Relaxed structures from a DFT study of Nb on Rh's site at the 1/2⟨110⟩ edge dislocation in Rh (Fm-3m)

They can include metastable forms and reference structures, such as a clean host or a free molecule. Learned potentials proposed many of the starting structures, and made any amorphous part.

The defect in the dipole's cell (NbRh743), relaxed in PBEsol with the first 506 atoms held:
744
Lattice="41.6992 0 0 0.0692 26.1953 2.3156 0 0 9.2623" pbc="T T T"
Rh 36.153 1.019 0.745
Rh 14 1.176 0.719
Rh 38.925 1.153 0.724
Rh 0.006 1.285 0.7
Rh 11.214 1.309 0.691
Rh 2.791 1.379 0.671
Rh 5.601 1.407 0.656
Rh 8.422 1.389 0.664
Rh 22.491 7.32 0.716
Rh 25.157 7.276 0.715
Rh 27.825 7.275 0.715
Rh 30.493 7.317 0.715
Rh 19.832 7.403 0.717
Rh 33.156 7.396 0.716
Rh 17.188 7.516 0.725
Rh 35.806 7.503 0.72
Rh 38.43 7.634 0.739
Rh 14.578 7.658 0.751
Rh 12.017 7.824 0.811
Rh 41.007 7.792 0.788
Rh 1.848 7.905 0.868
Rh 4.384 7.889 0.949
Rh 9.481 7.899 0.9
Rh 6.939 7.875 0.963
Rh 7.033 3.547 1.344
Rh 12.718 3.399 1.441
Rh 1.308 3.503 1.411
Rh 9.903 3.521 1.391
Rh 4.162 3.551 1.354
Rh 31.953 3.004 1.519
Rh 18.252 3.119 1.499
Rh 34.696 3.109 1.502
Rh 37.447 3.234 1.481
Rh 15.493 3.253 1.474
Rh 40.213 3.371 1.452
Rh 21.224 9.548 1.485
Rh 23.859 9.484 1.477
Rh 26.498 9.463 1.474
Rh 29.138 9.481 1.477
Rh 31.776 9.541 1.483
Rh 18.597 9.649 1.496
Rh 34.407 9.638 1.492
Rh 15.987 9.783 1.515
Rh 37.022 9.764 1.509
Rh 13.395 9.936 1.548
Rh 39.62 9.91 1.537
Rh 36.844 16.389 1.54
Rh 0.509 10.043 1.577
Rh 3.093 10.103 1.615
Rh 5.663 10.103 1.632
Rh 8.229 10.099 1.623
Rh 10.809 10.058 1.59
Rh 13.569 16.535 1.557
Rh 39.457 16.518 1.558
Rh 0.388 16.619 1.567
Rh 10.941 16.633 1.568
Rh 3.026 16.684 1.574
Rh 5.665 16.708 1.577
Rh 8.304 16.691 1.575
Rh 5.607 5.671 1.94
Rh 2.731 5.662 2.002
Rh 8.459 5.662 1.965
Rh 11.401 5.601 2.108
Rh 16.992 5.339 2.244
Rh 35.967 5.327 2.25
Rh 14.24 5.472 2.208
Rh 38.702 5.452 2.223
Rh 41.498 5.583 2.156
Rh 7.062 25.436 2.25
Rh 22.426 5.138 2.272
Rh 25.132 5.09 2.277
Rh 27.836 5.09 2.277
Rh 30.541 5.136 2.273
Rh 19.714 5.225 2.262
Rh 33.25 5.219 2.264
Rh 33.052 11.78 2.257
Rh 17.351 11.916 2.278
Rh 35.662 11.901 2.276
Rh 38.263 12.043 2.299
Rh 14.754 12.065 2.305
Rh 12.157 12.201 2.336
Rh 40.862 12.181 2.328
Rh 38.056 18.652 2.33
Rh 1.667 18.846 2.336
Rh 12.33 18.779 2.334
Rh 40.704 18.763 2.335
Rh 4.334 18.893 2.336
Rh 7.002 18.897 2.336
Rh 9.669 18.858 2.336
Rh 34.92 25 2.33
Rh 37.693 25.135 2.309
Rh 15.367 25.154 2.306
Rh 12.598 25.284 2.283
Rh 40.458 25.262 2.287
Rh 1.52 25.368 2.266
Rh 4.286 25.429 2.251
Rh 9.834 25.385 2.261
Rh 1.765 12.274 2.36
Rh 4.365 12.309 2.383
Rh 6.959 12.308 2.386
Rh 9.555 12.281 2.368
Rh 15.391 1.105 3.046
Rh 37.538 1.086 3.05
Rh 12.607 1.247 3.021
Rh 40.314 1.221 3.028
Rh 1.398 1.339 3
Rh 4.191 1.401 2.976
Rh 7.014 1.404 2.972
Rh 9.82 1.358 2.991
Rh 23.824 7.293 3.031
Rh 26.491 7.27 3.03
Rh 29.16 7.291 3.031
Rh 21.16 7.357 3.032
Rh 31.826 7.352 3.031
Rh 34.484 7.447 3.033
Rh 18.507 7.456 3.035
Rh 15.878 7.583 3.05
Rh 37.122 7.566 3.042
Rh 34.305 14.039 3.05
Rh 34.77 0.955 3.071
Rh 13.291 7.742 3.093
Rh 39.725 7.71 3.074
Rh 0.58 7.864 3.14
Rh 16.117 14.2 3.079
Rh 36.904 14.182 3.078
Rh 13.514 14.338 3.102
Rh 39.507 14.319 3.099
Rh 0.423 14.427 3.116
Rh 10.9 14.44 3.12
Rh 3.044 14.491 3.131
Rh 5.663 14.512 3.139
Rh 8.281 14.496 3.134
Rh 36.52 20.767 3.131
Rh 13.798 20.905 3.111
Rh 39.245 20.887 3.111
Rh 0.26 20.987 3.099
Rh 11.084 21.003 3.098
Rh 2.967 21.057 3.092
Rh 5.671 21.086 3.089
Rh 8.376 21.067 3.091
Rh 3.115 7.908 3.229
Rh 10.748 7.88 3.169
Rh 5.66 7.875 3.282
Rh 8.213 7.888 3.255
Rh 2.727 3.541 3.696
Rh 5.598 3.55 3.658
Rh 8.47 3.543 3.677
Rh 11.318 3.47 3.736
Rh 33.324 3.054 3.827
Rh 16.875 3.184 3.803
Rh 36.07 3.17 3.808
Rh 14.108 3.325 3.774
Rh 38.828 3.302 3.783
Rh 41.604 3.441 3.75
Rh 22.541 9.511 3.796
Rh 25.179 9.468 3.791
Rh 27.818 9.467 3.79
Rh 30.457 9.506 3.795
Rh 19.909 9.594 3.805
Rh 33.093 9.586 3.803
Rh 17.29 9.713 3.82
Rh 35.717 9.698 3.815
Rh 38.323 9.835 3.837
Rh 14.689 9.859 3.846
Rh 35.545 16.317 3.842
Rh 1.567 23.199 3.843
Rh 9.782 23.215 3.841
Rh 4.304 23.256 3.836
Rh 7.043 23.263 3.835
Rh 12.102 10.006 3.884
Rh 40.914 9.983 3.872
Rh 1.802 10.084 3.913
Rh 4.38 10.106 3.942
Rh 6.945 10.101 3.946
Rh 9.517 10.087 3.924
Rh 14.877 16.474 3.865
Rh 38.149 16.457 3.866
Rh 12.256 16.589 3.879
Rh 40.77 16.573 3.879
Rh 1.706 16.656 3.886
Rh 4.346 16.701 3.892
Rh 6.985 16.704 3.892
Rh 9.623 16.667 3.887
Rh 37.778 22.985 3.877
Rh 12.524 23.124 3.856
Rh 40.526 23.104 3.858
Rh 9.921 5.642 4.338
Rh 4.181 5.672 4.271
Rh 7.027 5.668 4.258
Rh 1.252 5.631 4.398
Rh 15.623 5.404 4.545
Rh 12.839 5.542 4.488
Rh 40.089 5.519 4.515
Rh 23.779 5.109 4.591
Rh 26.484 5.084 4.593
Rh 29.188 5.107 4.591
Rh 21.071 5.178 4.583
Rh 31.895 5.173 4.585
Rh 18.355 5.279 4.57
Rh 34.607 5.27 4.573
Rh 37.33 5.388 4.554
Rh 31.743 11.733 4.564
Rh 18.653 11.848 4.583
Rh 34.359 11.836 4.581
Rh 16.052 11.989 4.606
Rh 36.964 11.971 4.602
Rh 13.456 12.138 4.636
Rh 39.562 12.115 4.629
Rh 36.742 18.589 4.638
Rh 13.655 18.728 4.648
Rh 39.378 18.711 4.65
Rh 36.308 25.068 4.635
Rh 13.981 25.221 4.61
Rh 39.076 25.2 4.614
Rh 0.14 25.319 4.592
Rh 11.216 25.34 4.587
Rh 2.901 25.405 4.573
Rh 5.673 25.44 4.565
Rh 8.449 25.417 4.569
Rh 0.464 12.235 4.659
Rh 10.856 12.248 4.668
Rh 3.066 12.298 4.689
Rh 5.662 12.311 4.703
Rh 8.256 12.3 4.695
Rh 0.334 18.808 4.651
Rh 11.001 18.823 4.651
Rh 3 18.874 4.652
Rh 5.669 18.9 4.652
Rh 8.336 18.883 4.652
Rh 0.006 1.285 5.331
Rh 11.214 1.309 5.322
Rh 2.791 1.379 5.302
Rh 5.601 1.407 5.287
Rh 8.422 1.389 5.295
Rh 22.491 7.32 5.347
Rh 25.157 7.276 5.346
Rh 27.825 7.275 5.346
Rh 30.493 7.317 5.347
Rh 19.832 7.403 5.348
Rh 33.156 7.396 5.347
Rh 36.153 1.019 5.376
Rh 14 1.176 5.35
Rh 38.925 1.153 5.355
Rh 17.188 7.516 5.356
Rh 35.806 7.503 5.351
Rh 38.43 7.634 5.37
Rh 14.578 7.658 5.382
Rh 12.017 7.824 5.443
Rh 41.007 7.792 5.419
Rh 35.604 14.11 5.38
Rh 14.817 14.272 5.407
Rh 38.204 14.253 5.405
Rh 12.208 14.394 5.427
Rh 40.813 14.378 5.423
Rh 1.733 14.465 5.44
Rh 9.59 14.474 5.443
Rh 37.885 20.829 5.435
Rh 40.603 20.94 5.42
Rh 1.614 21.026 5.41
Rh 9.729 21.04 5.409
Rh 12.44 20.958 5.419
Rh 4.32 21.077 5.406
Rh 7.023 21.083 5.405
Rh 1.848 7.905 5.5
Rh 9.481 7.899 5.531
Rh 4.354 14.506 5.452
Rh 6.972 14.509 5.454
Rh 4.384 7.889 5.58
Rh 6.939 7.875 5.594
Rh 1.308 3.503 6.042
Rh 7.033 3.547 5.975
Rh 9.903 3.521 6.022
Rh 4.162 3.551 5.985
Rh 18.252 3.119 6.13
Rh 34.696 3.109 6.133
Rh 37.447 3.234 6.112
Rh 15.493 3.252 6.105
Rh 12.718 3.399 6.072
Rh 40.213 3.371 6.083
Rh 21.224 9.548 6.116
Rh 23.859 9.484 6.108
Rh 26.498 9.463 6.105
Rh 29.138 9.481 6.108
Rh 31.776 9.541 6.114
Rh 18.597 9.649 6.127
Rh 34.407 9.638 6.123
Rh 15.987 9.783 6.147
Rh 37.022 9.764 6.14
Rh 5.673 23.266 6.15
Rh 31.953 3.004 6.15
Rh 13.395 9.936 6.179
Rh 39.62 9.91 6.169
Rh 0.509 10.043 6.208
Rh 3.093 10.103 6.246
Rh 10.809 10.058 6.221
Rh 36.844 16.389 6.171
Rh 13.569 16.535 6.188
Rh 39.457 16.518 6.189
Rh 0.388 16.619 6.198
Rh 10.941 16.633 6.199
Rh 3.026 16.684 6.205
Rh 5.665 16.708 6.208
Rh 8.304 16.691 6.206
Rh 36.4 22.92 6.205
Rh 39.153 23.047 6.183
Rh 13.897 23.066 6.181
Rh 0.198 23.155 6.166
Rh 2.935 23.233 6.154
Rh 8.413 23.245 6.153
Rh 11.152 23.174 6.163
Rh 5.663 10.103 6.263
Rh 8.229 10.099 6.254
Rh 2.731 5.662 6.633
Rh 5.607 5.671 6.571
Rh 8.459 5.662 6.597
Rh 11.401 5.601 6.739
Rh 14.24 5.472 6.839
Rh 41.498 5.583 6.787
Rh 22.426 5.138 6.903
Rh 25.132 5.09 6.908
Rh 27.836 5.09 6.908
Rh 30.541 5.136 6.904
Rh 19.714 5.225 6.893
Rh 33.25 5.219 6.895
Rh 16.992 5.339 6.875
Rh 35.967 5.327 6.881
Rh 38.702 5.452 6.854
Rh 33.052 11.78 6.888
Rh 17.351 11.916 6.909
Rh 35.662 11.901 6.907
Rh 38.263 12.043 6.93
Rh 14.754 12.065 6.936
Rh 37.693 25.135 6.94
Rh 15.367 25.154 6.937
Rh 12.598 25.284 6.914
Rh 40.458 25.262 6.919
Rh 1.52 25.368 6.897
Rh 4.286 25.429 6.883
Rh 7.062 25.436 6.881
Rh 9.834 25.385 6.892
Rh 12.157 12.201 6.967
Rh 40.862 12.181 6.959
Rh 1.765 12.274 6.991
Rh 4.365 12.309 7.014
Rh 6.959 12.308 7.017
Rh 9.555 12.281 6.999
Rh 38.056 18.652 6.961
Rh 1.667 18.846 6.967
Rh 12.33 18.779 6.965
Rh 40.704 18.763 6.967
Rh 4.334 18.893 6.967
Rh 7.002 18.897 6.967
Rh 9.669 18.858 6.967
Rh 34.92 25 6.961
Rh 1.398 1.339 7.631
Rh 4.191 1.401 7.607
Rh 7.014 1.404 7.603
Rh 9.82 1.358 7.622
Rh 34.77 0.955 7.702
Rh 15.391 1.105 7.677
Rh 37.538 1.086 7.681
Rh 12.607 1.247 7.652
Rh 40.314 1.221 7.659
Rh 23.824 7.293 7.662
Rh 26.491 7.27 7.661
Rh 29.16 7.291 7.662
Rh 21.16 7.357 7.663
Rh 31.826 7.352 7.662
Rh 34.484 7.447 7.663
Rh 18.507 7.456 7.666
Rh 15.878 7.583 7.681
Rh 37.122 7.566 7.673
Rh 13.291 7.742 7.723
Rh 39.725 7.71 7.705
Rh 34.305 14.039 7.682
Rh 16.117 14.2 7.711
Rh 36.904 14.182 7.709
Rh 13.514 14.338 7.733
Rh 39.507 14.319 7.73
Rh 0.423 14.427 7.747
Rh 13.798 20.905 7.742
Rh 39.245 20.887 7.742
Rh 0.26 20.987 7.73
Rh 11.084 21.003 7.729
Rh 2.967 21.057 7.723
Rh 5.671 21.086 7.721
Rh 8.376 21.067 7.722
Rh 0.58 7.864 7.771
Rh 10.748 7.88 7.8
Rh 10.9 14.44 7.751
Rh 3.044 14.491 7.762
Rh 5.663 14.512 7.77
Rh 8.281 14.496 7.765
Rh 36.52 20.767 7.763
Rh 3.115 7.909 7.86
Rh 5.66 7.875 7.913
Rh 8.213 7.888 7.885
Rh 2.727 3.541 8.327
Rh 5.598 3.55 8.288
Rh 8.47 3.543 8.308
Rh 16.874 3.183 8.434
Rh 36.07 3.17 8.439
Rh 14.108 3.325 8.405
Rh 38.828 3.302 8.414
Rh 41.604 3.441 8.381
Rh 11.318 3.469 8.366
Rh 22.541 9.511 8.427
Rh 25.179 9.468 8.421
Rh 27.818 9.467 8.421
Rh 30.457 9.506 8.426
Rh 19.909 9.594 8.436
Rh 33.093 9.586 8.434
Rh 35.717 9.698 8.446
Rh 33.324 3.054 8.457
Rh 17.29 9.713 8.451
Rh 38.323 9.835 8.468
Rh 14.689 9.859 8.477
Rh 12.102 10.006 8.515
Rh 40.914 9.983 8.503
Rh 1.802 10.084 8.544
Rh 35.545 16.317 8.473
Rh 14.877 16.474 8.496
Rh 38.149 16.457 8.497
Rh 12.256 16.589 8.51
Rh 40.77 16.573 8.51
Rh 1.706 16.656 8.517
Rh 4.346 16.701 8.523
Rh 6.985 16.704 8.523
Rh 9.623 16.667 8.518
Rh 37.778 22.985 8.508
Rh 12.524 23.124 8.487
Rh 40.526 23.104 8.489
Rh 1.567 23.199 8.474
Rh 9.782 23.215 8.472
Rh 4.304 23.256 8.467
Rh 7.043 23.263 8.466
Rh 4.38 10.106 8.573
Rh 6.945 10.101 8.577
Rh 9.517 10.087 8.555
Rh 4.181 5.672 8.902
Rh 7.027 5.668 8.889
Rh 1.251 5.631 9.029
Rh 9.921 5.642 8.969
Rh 12.839 5.542 9.119
Rh 40.089 5.519 9.145
Rh 23.779 5.109 9.221
Rh 26.484 5.084 9.224
Rh 29.188 5.107 9.222
Rh 21.071 5.178 9.214
Rh 31.895 5.173 9.216
Rh 18.355 5.279 9.201
Rh 34.607 5.27 9.204
Rh 15.623 5.404 9.176
Rh 37.33 5.388 9.185
Rh 31.743 11.733 9.195
Rh 18.653 11.848 9.214
Rh 34.359 11.836 9.212
Rh 16.052 11.989 9.237
Rh 36.964 11.971 9.233
Rh 13.981 25.221 9.241
Rh 39.076 25.2 9.245
Rh 0.14 25.319 9.223
Rh 11.216 25.34 9.218
Rh 2.901 25.405 9.204
Rh 5.673 25.44 9.196
Rh 8.449 25.417 9.2
Rh 13.456 12.138 9.266
Rh 39.562 12.115 9.259
Rh 0.464 12.235 9.29
Rh 10.856 12.248 9.299
Rh 3.066 12.298 9.32
Rh 5.662 12.311 9.334
Rh 8.256 12.3 9.326
Rh 36.742 18.589 9.269
Rh 13.655 18.728 9.279
Rh 39.378 18.711 9.28
Rh 0.334 18.808 9.282
Rh 11.001 18.823 9.282
Rh 3 18.874 9.282
Rh 5.669 18.9 9.283
Rh 8.336 18.883 9.282
Rh 36.308 25.068 9.266
Rh 35.604 14.11 10.011
Rh 14.817 14.272 10.038
Rh 38.204 14.253 10.035
Rh 1.614 21.026 10.041
Rh 9.729 21.04 10.04
Rh 12.44 20.958 10.05
Rh 4.32 21.078 10.036
Rh 7.023 21.083 10.036
Rh 12.208 14.394 10.057
Rh 40.813 14.378 10.054
Rh 1.733 14.465 10.071
Rh 4.354 14.506 10.083
Rh 6.972 14.509 10.085
Rh 9.59 14.474 10.074
Rh 37.885 20.829 10.066
Rh 40.603 20.94 10.051
Rh 36.4 22.92 10.836
Rh 39.153 23.047 10.813
Rh 13.897 23.066 10.812
Rh 0.198 23.155 10.796
Rh 2.935 23.233 10.785
Rh 8.413 23.245 10.784
Rh 11.152 23.174 10.794
Rh 5.673 23.266 10.781
Rh 16.779 1.035 0.742
Rh 25.085 0.735 0.797
Rh 27.86 0.738 0.795
Rh 22.316 0.797 0.783
Rh 30.63 0.793 0.786
Rh 19.549 0.902 0.763
Rh 33.39 0.895 0.766
Rh 26.511 16.048 1.426
Rh 23.941 16.059 1.438
Rh 29.079 16.063 1.435
Rh 23.739 2.932 1.528
Rh 26.478 2.904 1.532
Rh 29.216 2.932 1.528
Rh 20.998 3.01 1.516
Rh 21.36 16.121 1.47
Rh 31.662 16.116 1.47
Rh 34.249 16.244 1.51
Rh 18.775 16.255 1.509
Rh 16.181 16.406 1.539
Rh 25.234 18.313 2.054
Rh 27.785 18.272 2.096
Rh 22.575 11.703 2.242
Rh 25.194 11.662 2.23
Rh 27.813 11.66 2.23
Rh 30.433 11.698 2.242
Rh 22.697 18.259 2.168
Rh 30.326 18.259 2.175
Rh 19.958 11.788 2.259
Rh 20.16 18.369 2.254
Rh 32.864 18.362 2.257
Rh 17.592 18.532 2.307
Rh 35.437 18.519 2.309
Rh 14.975 18.669 2.328
Rh 18.143 25.013 2.33
Rh 23.726 24.784 2.382
Rh 26.536 24.76 2.391
Rh 29.356 24.784 2.38
Rh 20.932 24.875 2.354
Rh 32.144 24.873 2.355
Rh 21.31 13.928 3.019
Rh 23.913 13.872 2.992
Rh 26.506 13.857 2.983
Rh 29.103 13.865 2.992
Rh 31.705 13.924 3.02
Rh 26.474 0.73 3.113
Rh 20.93 0.845 3.091
Rh 23.699 0.76 3.107
Rh 29.248 0.759 3.11
Rh 32.012 0.841 3.092
Rh 18.163 0.967 3.069
Rh 18.712 14.051 3.051
Rh 16.521 20.785 3.131
Rh 19.267 20.645 3.172
Rh 33.759 20.637 3.174
Rh 22.195 20.533 3.322
Rh 30.924 20.529 3.288
Nb 25.101 20.486 3.421
Rh 27.963 20.491 3.41
Rh 25.227 16.075 3.744
Rh 27.79 16.059 3.738
Rh 25.109 2.908 3.848
Rh 27.848 2.911 3.847
Rh 22.369 2.965 3.839
Rh 30.582 2.959 3.839
Rh 19.63 3.058 3.823
Rh 22.654 16.078 3.763
Rh 30.368 16.078 3.766
Rh 20.068 16.18 3.805
Rh 32.955 16.172 3.806
Rh 17.48 16.332 3.841
Rh 20.821 22.715 3.934
Rh 32.247 22.719 3.938
Rh 18.035 22.867 3.903
Rh 35.021 22.853 3.902
Rh 15.273 23.005 3.876
Rh 23.674 22.623 4
Rh 26.523 22.613 4.021
Rh 29.419 22.617 3.984
Rh 23.949 18.276 4.445
Rh 26.519 18.316 4.397
Rh 29.061 18.256 4.442
Rh 26.503 11.656 4.544
Rh 21.425 18.296 4.526
Rh 31.595 18.295 4.534
Rh 21.266 11.739 4.566
Rh 23.885 11.676 4.55
Rh 29.122 11.673 4.55
Rh 34.145 18.442 4.603
Rh 18.881 18.454 4.6
Rh 16.288 18.604 4.636
Rh 16.753 25.086 4.633
Rh 22.297 24.848 4.689
Rh 25.127 24.772 4.708
Rh 27.984 24.788 4.709
Rh 30.753 24.821 4.684
Rh 19.535 24.943 4.655
Rh 33.534 24.936 4.657
Rh 22.612 13.891 5.32
Rh 25.211 13.86 5.298
Rh 27.804 13.857 5.299
Rh 30.403 13.888 5.32
Rh 25.084 0.734 5.427
Rh 27.862 0.738 5.431
Rh 22.314 0.795 5.417
Rh 30.632 0.794 5.419
Rh 19.548 0.902 5.397
Rh 33.39 0.895 5.398
Rh 16.779 1.035 5.374
Rh 20.011 13.984 5.351
Rh 33.006 13.975 5.351
Rh 17.415 14.125 5.381
Rh 15.157 20.847 5.435
Rh 20.7 20.582 5.533
Rh 32.347 20.576 5.54
Rh 17.895 20.718 5.467
Rh 35.149 20.702 5.463
Rh 23.691 20.508 5.725
Rh 29.414 20.503 5.678
Rh 26.533 20.505 5.754
Rh 20.999 3.008 6.148
Rh 21.361 16.12 6.1
Rh 23.944 16.056 6.073
Rh 26.508 16.064 6.055
Rh 29.078 16.062 6.065
Rh 31.661 16.115 6.102
Rh 34.249 16.244 6.141
Rh 18.775 16.255 6.141
Rh 23.739 2.932 6.159
Rh 26.477 2.904 6.162
Rh 29.216 2.931 6.16
Rh 16.181 16.406 6.171
Rh 19.425 22.793 6.233
Rh 33.637 22.784 6.234
Rh 16.651 22.938 6.204
Rh 25.105 22.627 6.34
Rh 27.987 22.618 6.321
Rh 22.224 22.656 6.272
Rh 30.835 22.656 6.274
Rh 25.235 18.292 6.715
Rh 27.79 18.284 6.724
Rh 22.697 18.266 6.792
Rh 30.327 18.26 6.804
Rh 22.575 11.701 6.873
Rh 25.194 11.662 6.861
Rh 27.813 11.66 6.861
Rh 30.433 11.697 6.873
Rh 19.957 11.788 6.89
Rh 20.163 18.369 6.884
Rh 32.865 18.361 6.888
Rh 17.593 18.533 6.938
Rh 35.437 18.519 6.94
Rh 14.976 18.67 6.959
Rh 23.713 24.783 7.005
Rh 26.551 24.761 7.017
Rh 29.359 24.786 7.016
Rh 20.927 24.877 6.989
Rh 32.142 24.873 6.984
Rh 18.143 25.014 6.959
Rh 23.912 13.869 7.623
Rh 26.508 13.856 7.612
Rh 29.103 13.867 7.622
Rh 26.472 0.729 7.746
Rh 20.933 0.843 7.722
Rh 23.699 0.759 7.74
Rh 29.247 0.759 7.741
Rh 32.011 0.841 7.724
Rh 18.165 0.967 7.701
Rh 21.311 13.93 7.65
Rh 31.705 13.924 7.651
Rh 18.712 14.051 7.682
Rh 19.291 20.65 7.812
Rh 33.758 20.636 7.804
Rh 16.523 20.785 7.763
Rh 22.108 20.529 7.926
Rh 30.879 20.533 7.934
Rh 28.02 20.497 8.04
Rh 25.122 20.499 8.056
Rh 22.653 16.083 8.398
Rh 25.228 16.063 8.376
Rh 27.793 16.061 8.372
Rh 30.369 16.078 8.396
Rh 20.068 16.18 8.436
Rh 32.955 16.173 8.437
Rh 25.108 2.911 8.477
Rh 27.847 2.91 8.477
Rh 22.37 2.965 8.47
Rh 30.585 2.963 8.471
Rh 19.627 3.061 8.455
Rh 17.48 16.332 8.473
Rh 18.035 22.866 8.534
Rh 35.021 22.853 8.533
Rh 15.272 23.004 8.507
Rh 23.646 22.61 8.62
Rh 29.419 22.634 8.627
Rh 20.817 22.726 8.575
Rh 32.242 22.716 8.566
Rh 26.551 22.61 8.652
Rh 26.518 18.294 9.018
Rh 23.962 18.267 9.055
Rh 29.062 18.258 9.079
Rh 21.266 11.741 9.197
Rh 23.885 11.677 9.181
Rh 26.503 11.656 9.174
Rh 29.122 11.675 9.182
Rh 21.43 18.297 9.162
Rh 31.595 18.294 9.165
Rh 34.145 18.442 9.234
Rh 18.884 18.453 9.231
Rh 16.289 18.605 9.267
Rh 22.33 24.819 9.318
Rh 25.126 24.778 9.31
Rh 27.949 24.766 9.338
Rh 30.753 24.825 9.317
Rh 19.534 24.945 9.29
Rh 33.531 24.935 9.287
Rh 16.754 25.085 9.264
Rh 25.21 13.856 9.93
Rh 27.805 13.857 9.93
Rh 22.611 13.892 9.951
Rh 30.404 13.888 9.951
Rh 20.01 13.984 9.982
Rh 33.006 13.975 9.982
Rh 17.415 14.125 10.013
Rh 17.897 20.716 10.094
Rh 35.149 20.702 10.094
Rh 15.156 20.847 10.065
Rh 20.729 20.584 10.19
Rh 32.351 20.575 10.162
Rh 23.658 20.493 10.323
Rh 29.408 20.504 10.33
Rh 26.551 20.491 10.365
Rh 16.652 22.937 10.835
Rh 22.248 22.653 10.92
Rh 30.841 22.657 10.909
Rh 19.423 22.791 10.868
Rh 33.637 22.785 10.864
Rh 25.1 22.605 10.958
Rh 27.967 22.616 10.97
